Relaxed structures from a DFT study of atomic H adsorbed on Ru(0001) precovered with 3.9 O per nm²

They can include metastable forms and reference structures, such as a clean host or a free molecule. Learned potentials proposed many of the starting structures, and made any amorphous part.

A slab (HO4Ru64), relaxed in rev-vdW-DF2 with the first 32 atoms held:
69
Lattice="10.8425 0 0 -5.4212 9.3898 0 0 0 20" pbc="T T F"
Ru 0 1.565 6
Ru 2.711 1.565 6
Ru 5.421 1.565 6
Ru 8.132 1.565 6
Ru -1.355 3.912 6
Ru 1.355 3.912 6
Ru 4.066 3.912 6
Ru 6.777 3.912 6
Ru -2.711 6.26 6
Ru 0 6.26 6
Ru 2.711 6.26 6
Ru 5.421 6.26 6
Ru -4.066 8.607 6
Ru -1.355 8.607 6
Ru 1.355 8.607 6
Ru 4.066 8.607 6
Ru 1.355 0.783 8.138
Ru 4.066 0.783 8.138
Ru 6.777 0.783 8.138
Ru 9.487 0.783 8.138
Ru 0 3.13 8.138
Ru 2.711 3.13 8.138
Ru 5.421 3.13 8.138
Ru 8.132 3.13 8.138
Ru -1.355 5.477 8.138
Ru 1.355 5.477 8.138
Ru 4.066 5.477 8.138
Ru 6.777 5.477 8.138
Ru -2.711 7.825 8.138
Ru 0 7.825 8.138
Ru 2.711 7.825 8.138
Ru 5.421 7.825 8.138
Ru 0.01 1.564 10.239
Ru 5.427 1.563 10.234
Ru 2.72 6.247 10.25
Ru 5.42 6.248 10.241
Ru 2.711 1.543 10.295
Ru 8.135 1.546 10.299
Ru -1.334 3.909 10.262
Ru 1.33 3.923 10.288
Ru 4.087 3.93 10.302
Ru 6.758 3.924 10.282
Ru -2.711 6.248 10.287
Ru 0.009 6.242 10.274
Ru -4.066 8.623 10.275
Ru -1.357 8.626 10.276
Ru 1.368 8.623 10.288
Ru 4.062 8.617 10.309
Ru 2.714 3.149 12.305
Ru 8.127 3.195 12.308
Ru -0.028 7.803 12.318
Ru -2.678 7.881 12.343
Ru 1.435 0.73 12.393
Ru 6.86 0.744 12.402
Ru 9.419 0.73 12.399
Ru 3.987 0.763 12.392
Ru 0.002 3.222 12.395
Ru 5.419 3.16 12.374
Ru -1.34 5.447 12.357
Ru 1.292 5.432 12.389
Ru 4.085 5.422 12.44
Ru 6.821 5.424 12.392
Ru 5.454 7.844 12.371
Ru 2.683 7.913 12.396
H -1.377 7.02 13.427
O 5.426 1.547 13.544
O 0.005 1.564 13.524
O 2.627 6.303 13.569
O 5.517 6.292 13.602

A slab (HO4Ru64), relaxed in rev-vdW-DF2 with the first 32 atoms held:
69
Lattice="10.8425 0 0 -5.4212 9.3898 0 0 0 20" pbc="T T F"
Ru 0 1.565 6
Ru 2.711 1.565 6
Ru 5.421 1.565 6
Ru 8.132 1.565 6
Ru -1.355 3.912 6
Ru 1.355 3.912 6
Ru 4.066 3.912 6
Ru 6.777 3.912 6
Ru -2.711 6.26 6
Ru 0 6.26 6
Ru 2.711 6.26 6
Ru 5.421 6.26 6
Ru -4.066 8.607 6
Ru -1.355 8.607 6
Ru 1.355 8.607 6
Ru 4.066 8.607 6
Ru 1.355 0.783 8.138
Ru 4.066 0.783 8.138
Ru 6.777 0.783 8.138
Ru 9.487 0.783 8.138
Ru 0 3.13 8.138
Ru 2.711 3.13 8.138
Ru 5.421 3.13 8.138
Ru 8.132 3.13 8.138
Ru -1.355 5.477 8.138
Ru 1.355 5.477 8.138
Ru 4.066 5.477 8.138
Ru 6.777 5.477 8.138
Ru -2.711 7.825 8.138
Ru 0 7.825 8.138
Ru 2.711 7.825 8.138
Ru 5.421 7.825 8.138
Ru 0.003 1.561 10.244
Ru 5.427 1.562 10.24
Ru -2.703 6.257 10.239
Ru 2.717 6.257 10.241
Ru 2.713 1.538 10.293
Ru 8.133 1.54 10.283
Ru -1.33 3.923 10.289
Ru 1.331 3.924 10.29
Ru 4.092 3.923 10.289
Ru 6.756 3.928 10.285
Ru 0.005 6.232 10.288
Ru 5.429 6.233 10.288
Ru -4.039 8.617 10.29
Ru -1.379 8.623 10.284
Ru 1.381 8.618 10.299
Ru 4.043 8.618 10.28
Ru 2.71 3.13 12.301
Ru 8.132 3.125 12.297
Ru -0.019 7.816 12.323
Ru 5.415 7.828 12.297
Ru 1.436 0.731 12.395
Ru 3.988 0.742 12.395
Ru 9.419 0.743 12.388
Ru 6.853 0.76 12.427
Ru -0.005 3.216 12.394
Ru 5.42 3.222 12.389
Ru -1.27 5.432 12.394
Ru 1.282 5.432 12.395
Ru 4.155 5.425 12.39
Ru 6.706 5.436 12.392
Ru -2.708 7.912 12.393
Ru 2.728 7.893 12.429
H 1.291 8.551 13.45
O 0.008 1.562 13.53
O 5.394 1.607 13.541
O 2.743 6.204 13.542
O -2.702 6.257 13.531

A slab (HO4Ru64), relaxed in rev-vdW-DF2 with the first 32 atoms held:
69
Lattice="10.8425 0 0 -5.4212 9.3898 0 0 0 20" pbc="T T F"
Ru 0 1.565 6
Ru 2.711 1.565 6
Ru 5.421 1.565 6
Ru 8.132 1.565 6
Ru -1.355 3.912 6
Ru 1.355 3.912 6
Ru 4.066 3.912 6
Ru 6.777 3.912 6
Ru -2.711 6.26 6
Ru 0 6.26 6
Ru 2.711 6.26 6
Ru 5.421 6.26 6
Ru -4.066 8.607 6
Ru -1.355 8.607 6
Ru 1.355 8.607 6
Ru 4.066 8.607 6
Ru 1.355 0.783 8.138
Ru 4.066 0.783 8.138
Ru 6.777 0.783 8.138
Ru 9.487 0.783 8.138
Ru 0 3.13 8.138
Ru 2.711 3.13 8.138
Ru 5.421 3.13 8.138
Ru 8.132 3.13 8.138
Ru -1.355 5.477 8.138
Ru 1.355 5.477 8.138
Ru 4.066 5.477 8.138
Ru 6.777 5.477 8.138
Ru -2.711 7.825 8.138
Ru 0 7.825 8.138
Ru 2.711 7.825 8.138
Ru 5.421 7.825 8.138
Ru -1.349 3.909 10.24
Ru 4.072 3.909 10.243
Ru -4.059 8.603 10.239
Ru 1.361 8.604 10.24
Ru 0.031 1.579 10.278
Ru 2.691 1.577 10.297
Ru 5.444 1.573 10.3
Ru 8.102 1.582 10.276
Ru 1.359 3.889 10.299
Ru 6.781 3.889 10.3
Ru -2.687 6.269 10.294
Ru -0.022 6.272 10.292
Ru 2.733 6.268 10.3
Ru 5.401 6.271 10.297
Ru -1.352 8.582 10.294
Ru 4.07 8.574 10.279
Ru 4.065 0.782 12.31
Ru 9.486 0.782 12.292
Ru 1.354 5.478 12.309
Ru 6.776 5.478 12.31
Ru 1.355 0.868 12.395
Ru 6.775 0.867 12.397
Ru 0.083 3.083 12.398
Ru 2.635 3.088 12.396
Ru 5.506 3.081 12.398
Ru 8.058 3.089 12.397
Ru -1.357 5.565 12.393
Ru 4.064 5.564 12.396
Ru -2.626 7.776 12.394
Ru -0.077 7.782 12.393
Ru 2.793 7.776 12.398
Ru 5.347 7.782 12.395
O -1.348 3.921 13.527
O 4.073 3.908 13.531
O -4.052 8.599 13.527
O 1.351 8.597 13.528
H 9.482 0.78 13.932

A slab (HO4Ru64), relaxed in rev-vdW-DF2 with the first 32 atoms held:
69
Lattice="10.8425 0 0 -5.4212 9.3898 0 0 0 20" pbc="T T F"
Ru 0 1.565 6
Ru 2.711 1.565 6
Ru 5.421 1.565 6
Ru 8.132 1.565 6
Ru -1.355 3.912 6
Ru 1.355 3.912 6
Ru 4.066 3.912 6
Ru 6.777 3.912 6
Ru -2.711 6.26 6
Ru 0 6.26 6
Ru 2.711 6.26 6
Ru 5.421 6.26 6
Ru -4.066 8.607 6
Ru -1.355 8.607 6
Ru 1.355 8.607 6
Ru 4.066 8.607 6
Ru 1.355 0.783 8.138
Ru 4.066 0.783 8.138
Ru 6.777 0.783 8.138
Ru 9.487 0.783 8.138
Ru 0 3.13 8.138
Ru 2.711 3.13 8.138
Ru 5.421 3.13 8.138
Ru 8.132 3.13 8.138
Ru -1.355 5.477 8.138
Ru 1.355 5.477 8.138
Ru 4.066 5.477 8.138
Ru 6.777 5.477 8.138
Ru -2.711 7.825 8.138
Ru 0 7.825 8.138
Ru 2.711 7.825 8.138
Ru 5.421 7.825 8.138
Ru 4.073 3.906 10.235
Ru -2.703 6.271 10.24
Ru 1.359 8.603 10.233
Ru 0.018 1.562 10.266
Ru 2.689 1.581 10.289
Ru 5.44 1.576 10.297
Ru 8.116 1.558 10.271
Ru -1.345 3.918 10.287
Ru 1.367 3.894 10.269
Ru 6.768 3.905 10.279
Ru -0.019 6.27 10.285
Ru 2.734 6.271 10.295
Ru 5.411 6.259 10.309
Ru -4.048 8.608 10.253
Ru -1.361 8.582 10.299
Ru 4.058 8.597 10.294
Ru 4.05 0.768 12.307
Ru 9.49 0.836 12.305
Ru 8.104 3.068 12.323
Ru 1.317 5.456 12.317
Ru 1.354 0.875 12.391
Ru 6.767 0.869 12.393
Ru 0.033 3.107 12.351
Ru 2.646 3.084 12.392
Ru 5.512 3.097 12.394
Ru 6.779 5.442 12.375
Ru -1.314 5.475 12.403
Ru 4.074 5.565 12.398
Ru -2.646 7.827 12.441
Ru -0.023 7.829 12.373
Ru 2.785 7.776 12.402
Ru 5.332 7.806 12.395
O 4.074 3.907 13.527
H -0.015 4.651 13.468
O 1.379 8.622 13.549
O -2.731 6.175 13.629
O -4.143 8.664 13.556
